Relaxed structures from a DFT study of the Σ7 (321)[-111] symmetric tilt grain boundary in L12 Al3Sc

They can include metastable forms and reference structures, such as a clean host or a free molecule. Learned potentials proposed many of the starting structures, and made any amorphous part.

One form of the boundary (138 Al and 46 Sc atoms), relaxed in r2SCAN:
184
Lattice="9.4376 8.8281 0 -4.7188 8.8281 0 0 0 26.0788" pbc="T T T"
Al -1.117 2.499 0.009
Al -3.478 6.911 0.008
Al 3.583 6.919 0.007
Al 1.224 11.334 0.009
Al 3.581 4.076 0.554
Sc 1.243 8.501 0.574
Sc 8.325 8.494 0.575
Al 5.955 12.9 0.555
Al 1.225 5.658 1.126
Al -1.123 10.083 1.108
Al 5.955 10.084 1.11
Al 3.573 14.479 1.107
Al -1.111 7.236 1.649
Al 5.955 7.244 1.646
Sc 1.241 2.818 1.658
Sc 3.589 11.654 1.652
Al -1.13 4.368 2.217
Al -3.48 8.807 2.215
Al 3.582 8.823 2.23
Al 1.2 13.205 2.214
Sc 3.59 5.983 2.725
Al 8.317 10.41 2.747
Sc 5.947 14.798 2.703
Al 1.214 10.44 2.755
Al 5.909 11.954 3.345
Al 3.607 16.355 3.311
Al 1.263 7.54 3.386
Al -1.194 11.962 3.36
Sc -1.118 9.111 3.803
Sc 5.972 9.127 3.808
Al 3.554 13.51 3.872
Al 1.221 4.733 3.991
Al -1.037 6.239 4.278
Al 5.993 6.283 4.261
Al 1.253 1.831 4.437
Al 3.585 10.727 4.432
Sc -1.23 3.434 5.014
Al -3.442 7.936 5.083
Al 3.539 8.126 5.106
Sc 1.04 12.406 5.071
Al 8.381 9.422 5.323
Al 1.241 9.548 5.32
Al 5.987 14.044 5.351
Al 3.428 5.527 5.466
Sc 3.557 15.274 6.091
Al -1.084 7.591 6.529
Al 5.761 7.635 6.525
Al 3.574 12.3 6.509
Al 1.195 3.278 6.594
Sc -1.221 10.404 6.897
Sc 5.827 10.458 6.853
Al 1.03 5.948 6.961
Al 3.621 4.324 7.689
Al 1.09 8.73 7.727
Al 5.969 13.216 7.718
Al 8.125 8.8 7.787
Al -1.18 2.805 8.024
Al 1.195 11.637 8.002
Sc 3.433 7.227 8.104
Sc -3.59 7.289 8.098
Al 5.923 5.719 8.496
Al -1.211 5.696 8.619
Al 3.484 10.104 8.627
Al 1.138 1.279 8.67
Al -1.255 8.538 9.199
Al 5.785 8.559 9.191
Sc 3.496 12.937 9.233
Sc 1.131 4.1 9.268
Al 5.832 11.337 9.749
Al 3.47 15.757 9.704
Al 1.128 6.915 9.792
Al -1.221 11.325 9.756
Al 3.506 5.373 10.297
Sc 1.132 9.785 10.33
Al 5.835 14.23 10.308
Sc 8.193 9.798 10.352
Al -1.25 3.81 10.83
Al 1.125 12.635 10.805
Al -3.604 8.218 10.858
Al 3.477 8.209 10.854
Al 1.133 2.216 11.409
Sc -1.238 6.643 11.405
Sc 5.847 6.641 11.381
Al 3.489 11.045 11.4
Al 1.126 5.052 11.969
Al -1.235 9.471 11.957
Al 5.827 9.473 11.953
Al 3.475 13.883 11.952
Sc 3.504 3.488 12.488
Al 1.125 7.896 12.508
Al 8.193 7.893 12.497
Sc 5.841 12.323 12.496
Al 3.495 6.323 13.048
Al 1.136 10.738 13.047
Al 8.197 10.745 13.047
Al 5.836 15.157 13.048
Al -1.237 4.757 13.595
Sc -3.606 9.163 13.614
Sc 3.476 9.155 13.613
Al 1.138 13.58 13.593
Al 1.146 3.177 14.146
Al -1.236 7.572 14.149
Al 5.842 7.573 14.147
Al 3.493 11.998 14.166
Sc 1.13 6.002 14.692
Al -1.236 10.412 14.686
Al 5.83 10.42 14.689
Sc 3.477 14.838 14.697
Al 3.519 4.451 15.253
Al 1.137 8.833 15.269
Al 8.198 8.849 15.254
Al 5.848 13.288 15.256
Sc -1.228 2.858 15.743
Al -3.598 7.246 15.786
Al 3.505 7.216 15.794
Sc 1.129 11.673 15.765
Al 1.112 1.301 16.351
Al -1.19 5.702 16.385
Al 5.913 5.694 16.4
Al 3.456 10.116 16.425
Sc -1.253 8.529 16.848
Sc 5.837 8.545 16.843
Al 1.165 4.146 16.911
Al 3.498 12.923 17.03
Al -1.274 11.374 17.3
Al 5.755 11.417 17.318
Al 1.133 6.929 17.472
Al 3.465 15.825 17.476
Sc 3.679 5.25 18.11
Al 1.179 9.531 18.145
Al 8.161 9.72 18.123
Sc 5.948 14.222 18.054
Al -1.269 3.612 18.39
Al 3.478 8.108 18.36
Al -3.662 8.234 18.362
Al 1.291 12.129 18.505
Sc 1.162 2.382 19.13
Al 1.145 5.357 19.548
Al -1.042 10.021 19.564
Al 5.803 10.065 19.568
Al 3.524 14.378 19.633
Sc -1.108 7.198 19.893
Sc 5.94 7.252 19.936
Al 3.689 11.709 20
Al 1.097 13.332 20.729
Al -1.251 4.44 20.757
Al -3.407 8.856 20.826
Al 3.628 8.926 20.766
Al 3.524 6.02 21.042
Sc 1.285 10.43 21.143
Sc 8.309 10.367 21.137
Al 5.899 14.851 21.063
Al -1.204 11.937 21.536
Al 1.235 7.552 21.667
Al 5.93 11.96 21.658
Al 3.581 16.377 21.71
Al -1.066 9.098 22.23
Al 5.974 9.118 22.238
Sc 1.223 4.719 22.272
Sc 3.588 13.556 22.307
Al 1.249 1.9 22.744
Al -1.114 6.319 22.789
Al 5.94 6.331 22.795
Al 3.591 10.741 22.832
Al -1.116 3.426 23.348
Al 1.213 12.283 23.337
Sc -3.474 7.858 23.391
Sc 3.586 7.871 23.369
Al 3.594 5.022 23.845
Al 1.242 9.447 23.894
Al 8.323 9.438 23.898
Al 5.969 13.846 23.869
Al 1.23 6.611 24.439
Sc -1.128 11.015 24.42
Sc 5.957 11.013 24.445
Al 3.586 15.44 24.449
Al 1.244 3.773 24.991
Al -1.108 8.183 24.993
Al 5.954 8.185 24.997
Al 3.593 12.604 25.008
Sc -1.122 5.333 25.535
Al -3.474 9.763 25.536
Al 3.594 9.76 25.547
Sc 1.215 14.168 25.527

One form of the boundary (126 Al and 42 Sc atoms), relaxed in r2SCAN:
168
Lattice="9.4376 8.8281 0 -4.7188 8.8281 0 0 0 23.8868" pbc="T T T"
Al 4.652 7.874 0.247
Al 2.296 12.296 0.25
Al -0.065 3.46 0.25
Al -2.422 7.87 0.263
Sc -0.05 0.631 0.826
Al -2.415 5.032 0.814
Al 4.66 5.038 0.796
Sc 2.289 9.463 0.78
Al -0.069 11.033 1.346
Al 2.282 6.629 1.385
Al 7.015 11.023 1.36
Al 4.654 15.45 1.413
Sc 2.29 3.788 1.847
Al -0.068 8.221 1.894
Al 7.037 8.192 1.911
Sc 4.668 12.603 1.886
Al 4.658 9.734 2.413
Al 2.31 14.146 2.448
Al -0.069 5.329 2.455
Al -2.43 9.75 2.504
Sc 4.666 6.92 2.946
Al -0.116 2.547 3.014
Sc -2.407 6.928 2.978
Al 2.276 11.355 3.001
Al -0.046 12.924 3.526
Al 2.324 8.516 3.583
Al 7.022 12.922 3.578
Al 4.741 17.367 3.719
Sc 6.966 10.048 4.106
Sc -0.055 10.106 4.11
Al 2.354 5.623 4.182
Al 4.732 14.451 4.212
Al 2.226 2.796 4.417
Al 7.152 7.145 4.528
Al 0.069 7.205 4.493
Al 4.617 11.539 4.488
Sc -0.076 4.448 5.35
Al 4.564 8.767 5.256
Sc 2.31 13.219 5.304
Al 4.731 6.093 5.605
Al -0.148 1.626 5.687
Al -2.319 6.306 5.698
Al 2.438 10.403 5.672
Sc -2.342 9.296 6.125
Al 6.981 8.395 6.738
Al 0.122 8.119 6.831
Al 2.481 3.458 6.876
Al 4.788 12.42 6.874
Al 0.097 10.814 7.112
Al 7.079 10.99 7.093
Sc 4.586 15.273 7.122
Sc 2.316 6.299 7.183
Al 4.796 4.688 7.774
Al -2.308 4.754 7.781
Al 2.517 9.1 7.94
Al 0.106 0.31 7.964
Al 4.774 7.59 8.212
Al -2.335 7.536 8.339
Sc 0.077 3.153 8.397
Sc 2.429 11.97 8.396
Al 4.817 10.405 8.82
Al 2.359 14.819 8.844
Al 0.017 5.983 8.854
Al -2.284 10.391 8.899
Al 4.766 13.295 9.444
Al 2.419 4.438 9.458
Sc 0.056 8.828 9.494
Sc 7.14 8.839 9.484
Al 2.417 7.226 9.983
Al 0.059 11.665 9.986
Al 7.128 11.682 9.986
Al 4.751 16.061 9.994
Sc 4.788 5.677 10.542
Al 0.06 1.277 10.573
Sc -2.302 5.685 10.561
Al 2.431 10.101 10.558
Al 0.056 4.109 11.1
Al -2.315 8.507 11.103
Al 4.774 8.516 11.065
Al 2.423 12.933 11.082
Sc 2.417 2.52 11.65
Al 0.06 6.933 11.646
Al 7.132 6.945 11.648
Sc 4.785 11.353 11.652
Al 2.423 5.36 12.193
Al 0.067 9.782 12.191
Al 7.141 9.786 12.207
Al 4.784 14.196 12.194
Sc 2.43 8.193 12.724
Al 0.058 12.618 12.74
Al 7.134 12.624 12.758
Sc 4.769 17.026 12.77
Al -2.296 6.633 13.304
Al 4.788 6.623 13.289
Al 2.437 11.027 13.328
Al 0.065 2.206 13.356
Sc 0.051 5.053 13.83
Al 4.787 9.435 13.838
Sc 2.429 13.868 13.791
Al -2.319 9.464 13.855
Al 2.409 3.511 14.392
Al 0.061 7.922 14.356
Al 7.149 7.906 14.448
Al 4.787 12.328 14.398
Al 2.443 6.301 14.945
Sc 0.053 10.736 14.889
Sc 7.126 10.728 14.922
Al 4.835 15.109 14.958
Al -2.303 4.734 15.521
Al 4.765 4.733 15.47
Al 2.395 9.14 15.526
Al -0.022 0.289 15.662
Sc -2.247 7.609 16.05
Sc 4.773 7.55 16.054
Al 2.365 12.033 16.125
Al -0.013 3.205 16.156
Al 0.102 6.117 16.432
Al 4.65 10.451 16.436
Al 2.493 14.86 16.36
Al -2.433 10.511 16.472
Sc 2.409 4.437 17.247
Al 0.155 8.889 17.199
Sc 4.794 13.208 17.293
Al -0.012 11.563 17.549
Al 2.281 7.253 17.616
Al 7.038 11.351 17.642
Al 4.867 16.03 17.63
Sc 7.061 8.361 18.069
Al -2.262 9.261 18.681
Al -0.07 5.236 18.818
Al 4.597 9.538 18.774
Al 2.238 14.198 18.82
Al -2.36 6.666 19.036
Sc 0.133 2.383 19.066
Al 4.622 6.842 19.056
Sc 2.403 11.357 19.126
Al 7.027 12.902 19.724
Al -0.077 12.968 19.718
Al 2.201 8.556 19.883
Al 4.613 17.346 19.907
Al -0.055 10.066 20.156
Sc 2.29 5.687 20.339
Al 7.054 10.12 20.282
Sc 4.642 14.503 20.341
Al 2.36 2.837 20.787
Al -0.098 7.251 20.763
Al 7.003 7.265 20.843
Al 4.702 11.673 20.798
Al -0.047 4.361 21.388
Sc -2.422 8.817 21.428
Sc 4.663 8.828 21.438
Al 2.3 13.218 21.402
Al -0.032 1.595 21.937
Al -2.409 5.974 21.929
Al 4.66 5.991 21.929
Al 2.301 10.43 21.926
Al 2.287 7.555 22.501
Sc -0.069 11.979 22.486
Sc 7.02 11.971 22.504
Al 4.658 16.379 22.516
Al 2.296 4.723 23.025
Al -0.055 9.14 23.008
Al 7.034 9.149 23.046
Al 4.663 13.547 23.044
Sc -0.066 6.304 23.595
Al -2.414 10.712 23.592
Al 4.658 10.723 23.589
Sc 2.302 15.136 23.593

One form of the boundary (138 Al and 46 Sc atoms), relaxed in r2SCAN:
184
Lattice="9.4376 8.8281 0 -4.7188 8.8281 0 0 0 25.8572" pbc="T T T"
Al 6.562 13.862 0.137
Al 4.202 5.037 0.158
Al 1.857 9.46 0.176
Al 8.937 9.463 0.189
Sc 1.84 6.609 0.716
Al -0.512 11.037 0.711
Al 6.572 11.037 0.694
Sc 4.21 15.441 0.719
Al 4.197 12.598 1.24
Al 1.837 3.767 1.25
Al -0.512 8.2 1.262
Al 6.564 8.177 1.251
Al -0.522 5.337 1.806
Sc -2.861 9.765 1.848
Sc 4.222 9.764 1.823
Al 1.843 14.158 1.792
Al 1.842 11.334 2.343
Al -0.512 2.512 2.374
Al -2.879 6.931 2.372
Al 4.19 6.927 2.361
Sc 4.196 4.092 2.89
Al 1.873 8.522 2.92
Al 8.945 8.52 2.95
Sc 6.55 12.915 2.854
Al 1.835 5.658 3.463
Al -0.5 10.111 3.487
Al 6.59 10.066 3.462
Al 4.233 14.503 3.471
Sc 6.563 7.205 3.939
Sc -0.503 7.264 3.947
Al 1.836 2.851 4
Al 4.207 11.659 3.967
Al 1.831 13.231 4.508
Al -0.583 4.424 4.569
Al 4.226 8.795 4.615
Al -2.872 8.8 4.684
Al 4.184 5.984 5.144
Sc 1.917 10.451 5.14
Sc -0.474 1.62 5.196
Al -2.883 6.002 5.189
Al 6.513 11.907 5.534
Al 1.947 7.588 5.641
Al -0.487 12.084 5.635
Al 4.218 16.372 5.685
Al 6.556 8.939 6.132
Al -0.481 9.151 6.098
Sc 1.69 4.691 6.21
Sc 4.149 13.465 6.192
Al 6.532 6.319 6.589
Al -0.371 6.637 6.621
Al -2.588 10.739 6.639
Al 4.484 10.653 6.654
Sc -1.764 4.591 7.638
Al 3.169 6.42 7.773
Al 7.448 10.681 7.776
Al 0.484 10.864 7.766
Al 5.485 15.258 7.787
Al 0.465 13.486 8.12
Sc -4.318 9.135 8.194
Sc 2.736 9.131 8.204
Al 0.591 3.153 8.622
Al 5.309 7.688 8.642
Al 2.923 11.987 8.589
Al -1.783 7.626 8.667
Sc 0.594 6.017 9.248
Sc 2.9 14.829 9.235
Al -1.842 10.405 9.265
Al 5.188 10.426 9.303
Al 5.283 13.224 9.612
Al 2.898 4.385 9.68
Al 0.471 8.845 9.861
Al 7.563 8.822 9.872
Al 2.872 7.286 10.392
Sc 7.619 11.643 10.376
Sc 0.548 11.68 10.387
Al 5.205 16.12 10.387
Al -1.877 5.67 10.72
Al 5.224 5.697 10.837
Al 0.534 1.275 10.902
Al 2.879 10.099 10.914
Al 0.526 4.106 11.42
Al 2.904 12.936 11.418
Sc -1.858 8.501 11.464
Sc 5.224 8.504 11.468
Al 0.503 6.932 11.998
Al -1.848 11.353 11.988
Al 5.233 11.358 11.992
Al 2.866 15.758 12.013
Sc 2.875 5.36 12.509
Sc 5.24 14.193 12.511
Al 0.505 9.771 12.554
Al 7.589 9.763 12.562
Al -1.843 3.794 13.065
Al -4.218 8.193 13.118
Al 2.862 8.196 13.104
Al 0.517 12.619 13.086
Sc 0.509 2.215 13.647
Al -1.853 6.62 13.623
Al 5.231 6.619 13.639
Sc 2.879 11.047 13.645
Al 0.522 5.059 14.169
Al -1.845 9.479 14.18
Al 5.231 9.456 14.191
Al 2.881 13.889 14.179
Al 2.876 3.498 14.72
Al 5.241 12.319 14.734
Sc 0.497 7.892 14.752
Sc 7.58 7.891 14.776
Al 2.877 6.323 15.271
Al 0.529 10.73 15.29
Al 7.598 10.725 15.3
Al 5.231 15.144 15.303
Sc -1.832 4.741 15.783
Al 2.846 9.134 15.848
Sc 0.523 13.564 15.818
Al -4.226 9.136 15.878
Al 0.486 3.153 16.4
Al 5.219 7.545 16.416
Al -1.871 7.591 16.391
Al 2.884 11.998 16.392
Al 0.512 5.997 16.896
Sc 5.222 10.392 16.876
Sc -1.844 10.451 16.868
Al 2.883 14.805 16.929
Al 2.888 4.426 17.436
Al 0.492 8.861 17.544
Al 5.302 13.232 17.497
Al 7.591 8.856 17.613
Sc 2.802 7.205 18.068
Al 0.535 11.672 18.072
Al 7.602 11.654 18.118
Sc 5.193 16.037 18.125
Al -1.794 5.749 18.462
Al 0.501 1.284 18.614
Al 5.206 5.572 18.564
Al 2.772 10.068 18.569
Al 5.2 8.505 19.026
Sc 0.57 4.192 19.121
Al -1.838 8.717 19.06
Sc 3.029 12.966 19.139
Al 5.09 11.019 19.55
Al -1.813 11.337 19.517
Al 7.307 6.917 19.568
Al 0.235 7.004 19.582
Sc 6.482 13.065 20.567
Al -0.766 2.398 20.716
Al 4.235 6.792 20.695
Al -2.729 6.975 20.705
Al 1.55 11.236 20.702
Al 4.254 4.17 21.049
Sc 1.983 8.525 21.132
Sc 9.037 8.521 21.122
Al 1.796 5.669 21.518
Al -0.59 9.968 21.57
Al 6.502 10.03 21.596
Al 4.128 14.504 21.55
Sc 1.819 2.827 22.164
Al -0.469 7.231 22.231
Al 6.561 7.251 22.194
Sc 4.124 11.639 22.177
Al -0.565 4.432 22.541
Al 1.821 13.271 22.609
Al -2.844 8.834 22.8
Al 4.248 8.811 22.789
Al -0.487 1.536 23.316
Sc -2.901 6.013 23.305
Sc 4.17 5.977 23.315
Al 1.847 10.37 23.321
Al 6.596 11.986 23.648
Al 1.839 7.558 23.842
Al -0.505 11.959 23.766
Al 4.185 16.381 23.83
Al 1.815 4.72 24.346
Al 4.192 13.55 24.348
Sc -0.506 9.152 24.397
Sc 6.577 9.155 24.392
Al 1.853 1.898 24.941
Al -0.514 6.298 24.92
Al 6.567 6.303 24.917
Al 4.216 10.724 24.927
Sc -0.521 3.463 25.44
Sc 1.843 12.296 25.438
Al -2.87 7.893 25.49
Al 4.213 7.886 25.483

One form of the boundary (66 Al and 22 Sc atoms), relaxed in r2SCAN:
88
Lattice="7.0782 0 0 2.3594 8.8281 0 0 0 24.9873" pbc="T T T"
Al 6.917 2.74 0.262
Al 4.564 7.163 0.263
Al 4.576 4.31 0.83
Sc 9.276 8.738 0.809
Al 4.556 1.477 1.386
Al 2.189 5.906 1.393
Sc 2.195 3.066 1.879
Al 6.923 7.497 1.916
Al 2.202 0.208 2.467
Al 6.924 4.625 2.488
Al 6.904 1.8 3.037
Sc 4.565 6.198 2.979
Al 4.557 3.387 3.618
Al 2.199 7.752 3.605
Sc 4.569 0.581 4.192
Al 2.212 5.007 4.21
Al 2.187 2.16 4.497
Al 6.961 6.522 4.554
Al 4.588 8.01 5.228
Sc 6.966 3.61 5.311
Al 7.045 0.702 5.734
Al 4.553 5.344 5.752
Sc 2.467 1.293 6.997
Al 7.264 5.792 7.004
Al 2.445 4.138 7.057
Al 7.205 8.538 7.096
Al 4.965 2.599 7.533
Sc 2.697 7.125 7.666
Al 7.188 1.029 8.439
Al 4.912 5.389 8.392
Sc 7.256 3.823 8.952
Al 4.929 8.238 8.976
Al 2.539 2.343 9.509
Al 7.288 6.724 9.487
Sc 4.858 0.738 9.992
Al 2.528 5.161 9.967
Al 4.875 3.559 10.536
Al 2.52 7.966 10.544
Al 7.228 1.984 11.135
Sc 4.881 6.392 11.136
Al 2.526 0.407 11.673
Al 7.247 4.824 11.659
Sc 2.52 3.257 12.218
Al 7.242 7.673 12.218
Al 4.874 1.665 12.757
Al 2.521 6.088 12.756
Sc 0.162 0.09 13.303
Al 4.862 4.518 13.324
Al 7.248 2.922 13.887
Al 4.882 7.351 13.88
Al 2.515 1.331 14.41
Sc 7.242 5.762 14.373
Al 2.514 4.203 14.981
Al 7.236 8.62 14.961
Sc 4.872 2.63 15.473
Al 2.534 7.028 15.53
Al 7.238 1.076 16.099
Al 4.88 5.441 16.112
Al 7.225 3.821 16.704
Sc 4.868 8.247 16.685
Al 2.477 2.306 17.048
Al 7.251 6.668 16.991
Al 4.849 0.818 17.722
Sc 2.472 5.218 17.804
Al 4.884 3.484 18.245
Al 2.392 8.126 18.227
Al 2.174 3.036 19.497
Sc 6.97 7.535 19.491
Al 2.232 0.29 19.59
Al 6.993 4.69 19.55
Al 4.472 6.23 20.026
Sc 6.741 1.703 20.16
Al 4.525 3.439 20.886
Al 2.249 7.799 20.933
Sc 2.181 5.005 21.445
Al 4.508 0.591 21.47
Al 2.149 2.105 21.981
Al 6.899 6.485 22.003
Al 6.909 3.667 22.461
Sc 4.58 8.09 22.486
Al 6.918 0.862 23.038
Al 4.562 5.269 23.03
Sc 4.557 2.436 23.63
Al 2.21 6.844 23.628
Al 2.191 4.004 24.153
Al 6.911 8.421 24.167
Al 2.196 1.156 24.711
Sc 6.917 5.571 24.712

One form of the boundary (66 Al and 22 Sc atoms), relaxed in r2SCAN:
88
Lattice="7.0782 0 0 2.3594 8.8281 0 0 0 24.6208" pbc="T T T"
Al 2.364 1.257 0.407
Al 7.097 5.666 0.354
Sc 7.037 2.848 0.918
Al 4.71 7.272 0.932
Al 4.711 4.467 1.309
Al 0.054 0.007 1.411
Al 4.776 1.444 2.033
Sc 2.372 5.948 1.985
Al 2.284 3.142 2.455
Al 7.047 7.409 2.454
Sc 2.468 0.299 3.255
Al 4.688 3.526 3.613
Al 7.104 1.867 3.777
Al 4.744 6.281 3.762
Al 2.329 7.941 3.926
Sc 7.187 4.713 4.283
Al 2.328 2.995 5.084
Al 7.003 7.556 5.083
Al 2.417 5.858 5.506
Sc 4.732 1.534 5.553
Al 4.773 4.421 6.127
Al 7.071 0.053 6.229
Al 7.069 2.858 6.607
Sc 4.678 7.262 6.621
Al 7.083 5.671 7.132
Al 2.378 1.252 7.184
Sc 2.361 4.092 7.735
Al 7.048 8.515 7.751
Al 4.724 2.522 8.282
Al 2.355 6.928 8.293
Sc 7.08 0.951 8.839
Al 4.726 5.367 8.823
Al 7.075 3.79 9.365
Al 4.717 8.192 9.381
Al 2.359 2.207 9.924
Sc 7.078 6.621 9.924
Al 4.722 0.624 10.484
Al 2.361 5.05 10.468
Sc 4.717 3.463 11.01
Al 2.352 7.875 11.026
Al 7.073 1.892 11.567
Al 4.723 6.314 11.556
Sc 2.358 0.322 12.114
Al 7.108 4.727 12.098
Al 2.341 3.162 12.665
Al 7.073 7.571 12.717
Al 4.728 1.556 13.242
Sc 2.401 5.981 13.228
Al 4.726 4.361 13.62
Al 9.384 8.821 13.722
Sc 7.066 2.88 14.296
Al 4.662 7.385 14.343
Al 2.391 1.419 14.765
Al 7.153 5.686 14.766
Sc 6.97 8.529 15.566
Al 4.75 5.302 15.923
Al 4.693 2.547 16.072
Al 2.334 6.961 16.087
Al 7.109 0.888 16.236
Sc 2.251 4.115 16.594
Al 2.434 1.272 17.394
Al 7.109 5.833 17.395
Al 7.021 2.97 17.816
Sc 4.706 7.294 17.864
Al 4.665 4.407 18.438
Al 2.367 8.775 18.539
Sc 4.76 1.567 18.931
Al 2.369 5.97 18.917
Al 2.354 3.157 19.442
Al 7.06 7.576 19.495
Sc 7.076 4.736 20.045
Al 2.389 0.313 20.061
Al 7.083 1.9 20.603
Al 4.713 6.306 20.592
Al 4.711 3.461 21.134
Sc 2.357 7.877 21.149
Al 4.721 0.636 21.691
Al 2.363 5.038 21.675
Sc 2.359 2.207 22.235
Al 7.078 6.621 22.235
Al 7.076 3.778 22.779
Al 4.716 8.204 22.794
Al 7.086 0.953 23.336
Sc 4.721 5.365 23.32
Al 4.714 2.514 23.867
Al 2.365 6.936 23.878
Al 2.329 4.101 24.409
Sc 7.08 8.506 24.425

One form of the boundary (66 Al and 22 Sc atoms), relaxed in r2SCAN:
88
Lattice="7.0782 0 0 2.3594 8.8281 0 0 0 25.089" pbc="T T T"
Al 3.543 7.578 0.239
Al 5.901 3.156 0.288
Sc 5.902 0.309 0.836
Al 3.528 4.712 0.816
Al 3.529 1.895 1.343
Al 8.258 6.287 1.335
Al 5.914 7.874 1.901
Sc 1.182 3.448 1.968
Al 1.159 0.623 2.49
Al 5.91 5.034 2.534
Sc 3.559 6.649 2.9
Al 5.879 2.253 3.009
Al 3.542 3.802 3.591
Al 8.267 8.13 3.57
Sc 3.521 0.943 3.979
Al 8.228 5.405 4.108
Al 6.023 1.197 5.446
Al 1.398 2.568 5.446
Sc 5.89 4.072 5.446
Al 3.506 5.756 5.446
Al 6.109 7.12 5.446
Al 3.569 8.519 5.446
Al 8.228 5.405 6.783
Sc 3.521 0.943 6.913
Al 3.542 3.802 7.301
Al 8.267 8.13 7.321
Al 5.879 2.253 7.883
Sc 3.559 6.649 7.992
Al 1.159 0.623 8.402
Al 5.91 5.034 8.358
Sc 1.182 3.448 8.923
Al 5.914 7.874 8.991
Al 3.529 1.895 9.548
Al 8.258 6.287 9.556
Sc 5.902 0.309 10.056
Al 3.528 4.712 10.075
Al 5.901 3.156 10.603
Al 3.543 7.578 10.652
Al 1.175 1.583 11.161
Sc 5.898 5.981 11.152
Al 3.539 0 11.718
Al 1.18 4.414 11.718
Sc 3.54 2.847 12.284
Al 8.263 7.245 12.274
Al 5.895 1.25 12.784
Al 3.537 5.672 12.833
Al 5.909 4.116 13.361
Sc 3.535 8.519 13.38
Al 1.18 2.541 13.88
Al 5.908 6.933 13.887
Al 3.524 0.954 14.445
Sc 8.256 5.38 14.513
Al 8.279 8.205 15.034
Al 3.528 3.794 15.078
Sc 5.878 2.179 15.444
Al 3.559 6.575 15.553
Al 1.171 0.698 16.115
Al 5.896 5.026 16.135
Sc 5.917 7.885 16.523
Al 1.21 3.423 16.653
Al 5.869 0.309 17.99
Al 3.329 1.708 17.99
Al 5.932 3.072 17.99
Sc 3.548 4.756 17.99
Al 8.039 6.26 17.99
Al 3.415 7.631 17.99
Al 1.21 3.423 19.327
Sc 5.917 7.885 19.457
Al 5.896 5.026 19.845
Al 1.171 0.698 19.866
Al 3.559 6.575 20.427
Sc 5.878 2.179 20.536
Al 3.528 3.794 20.902
Al 8.279 8.205 20.946
Al 3.524 0.954 21.535
Sc 8.256 5.38 21.468
Al 1.18 2.541 22.101
Al 5.908 6.933 22.093
Al 5.909 4.116 22.62
Sc 3.535 8.519 22.6
Al 3.537 5.672 23.148
Al 5.895 1.25 23.197
Sc 3.54 2.847 23.697
Al 8.263 7.245 23.706
Al 3.539 0 24.262
Al 1.18 4.414 24.262
Al 1.175 1.583 24.819
Sc 5.898 5.981 24.828
